Relaxed structures from a DFT study of H2O2 adsorbed on Ni(111)

They can include metastable forms and reference structures, such as a clean host or a free molecule. Learned potentials proposed many of the starting structures, and made any amorphous part.

A slab (H2Ni64O2, net moment 39.6 μB), relaxed in rev-vdW-DF2 with the first 32 atoms held:
68
Lattice="9.8909 0 0 -4.9455 8.5658 0 0 0 22.5" pbc="T T F"
Ni 0 0 6
Ni 2.473 0 6
Ni 4.946 0 6
Ni 7.418 0 6
Ni -1.236 2.141 6
Ni 1.236 2.141 6
Ni 3.709 2.141 6
Ni 6.182 2.141 6
Ni -2.473 4.283 6
Ni 0 4.283 6
Ni 2.473 4.283 6
Ni 4.946 4.283 6
Ni -3.709 6.424 6
Ni -1.236 6.424 6
Ni 1.236 6.424 6
Ni 3.709 6.424 6
Ni 0 1.428 8.019
Ni 2.473 1.428 8.019
Ni 4.946 1.428 8.019
Ni 7.418 1.428 8.019
Ni -1.236 3.569 8.019
Ni 1.236 3.569 8.019
Ni 3.709 3.569 8.019
Ni 6.182 3.569 8.019
Ni -2.473 5.71 8.019
Ni 0 5.71 8.019
Ni 2.473 5.71 8.019
Ni 4.946 5.71 8.019
Ni -3.709 7.852 8.019
Ni -1.236 7.852 8.019
Ni 1.236 7.852 8.019
Ni 3.709 7.852 8.019
Ni 3.712 0.713 10.028
Ni 6.187 0.714 10.026
Ni 0.004 2.853 10.028
Ni 2.476 2.851 10.03
Ni 4.95 2.853 10.031
Ni 7.421 2.852 10.026
Ni -1.233 4.994 10.031
Ni 1.241 4.995 10.032
Ni 3.715 4.993 10.025
Ni 6.184 4.994 10.027
Ni -2.469 7.136 10.028
Ni 0.004 7.136 10.032
Ni 2.477 7.137 10.025
Ni 1.231 0.706 10.055
Ni 8.668 0.707 10.051
Ni 4.95 7.147 10.051
Ni 4.952 -0.001 12.028
Ni 3.715 2.141 12.028
Ni 6.185 2.14 12.029
Ni -1.242 2.156 12.016
Ni 1.246 2.156 12.021
Ni -2.47 4.28 12.028
Ni 0.004 4.284 12.029
Ni 2.478 4.282 12.03
Ni 4.948 4.282 12.031
Ni -3.695 6.406 12.017
Ni -1.229 6.42 12.029
Ni 1.239 6.422 12.029
Ni 3.702 6.407 12.011
Ni -2.448 8.56 12.018
Ni 2.458 8.561 12.014
Ni -4.941 8.564 12.141
O -0.004 0.123 14.196
H 4.87 6.759 14.227
H 8.988 0.447 14.437
O 5 7.411 14.968

A slab (H2Ni64O2, net moment 39.6 μB), relaxed in rev-vdW-DF2 with the first 32 atoms held:
68
Lattice="9.8909 0 0 -4.9455 8.5658 0 0 0 22.5" pbc="T T F"
Ni 0 0 6
Ni 2.473 0 6
Ni 4.946 0 6
Ni 7.418 0 6
Ni -1.236 2.141 6
Ni 1.236 2.141 6
Ni 3.709 2.141 6
Ni 6.182 2.141 6
Ni -2.473 4.283 6
Ni 0 4.283 6
Ni 2.473 4.283 6
Ni 4.946 4.283 6
Ni -3.709 6.424 6
Ni -1.236 6.424 6
Ni 1.236 6.424 6
Ni 3.709 6.424 6
Ni 0 1.428 8.019
Ni 2.473 1.428 8.019
Ni 4.946 1.428 8.019
Ni 7.418 1.428 8.019
Ni -1.236 3.569 8.019
Ni 1.236 3.569 8.019
Ni 3.709 3.569 8.019
Ni 6.182 3.569 8.019
Ni -2.473 5.71 8.019
Ni 0 5.71 8.019
Ni 2.473 5.71 8.019
Ni 4.946 5.71 8.019
Ni -3.709 7.852 8.019
Ni -1.236 7.852 8.019
Ni 1.236 7.852 8.019
Ni 3.709 7.852 8.019
Ni 3.713 0.714 10.026
Ni 6.188 0.713 10.03
Ni 0.003 2.853 10.027
Ni 2.478 2.852 10.027
Ni 4.949 2.853 10.032
Ni 7.421 2.851 10.029
Ni -1.233 4.995 10.032
Ni 1.241 4.994 10.031
Ni 3.714 4.994 10.026
Ni 6.183 4.994 10.026
Ni -2.47 7.136 10.025
Ni 0.003 7.136 10.032
Ni 2.477 7.137 10.029
Ni 1.23 0.706 10.051
Ni 8.668 0.706 10.056
Ni 4.949 7.147 10.051
Ni 4.947 0 12.029
Ni 3.711 2.139 12.031
Ni 6.182 2.141 12.028
Ni -1.241 2.16 12.018
Ni 1.248 2.156 12.015
Ni -2.472 4.283 12.028
Ni 0.004 4.285 12.028
Ni 2.478 4.281 12.029
Ni 4.948 4.281 12.029
Ni -3.695 6.409 12.014
Ni -1.232 6.423 12.03
Ni 1.237 6.421 12.029
Ni 3.703 6.407 12.015
Ni -2.45 8.562 12.014
Ni 2.457 8.561 12.022
Ni 0.002 0 12.142
H 1.589 0.863 14.229
O 4.844 8.495 14.193
H 5.028 7.559 14.439
O 0.961 0.64 14.968
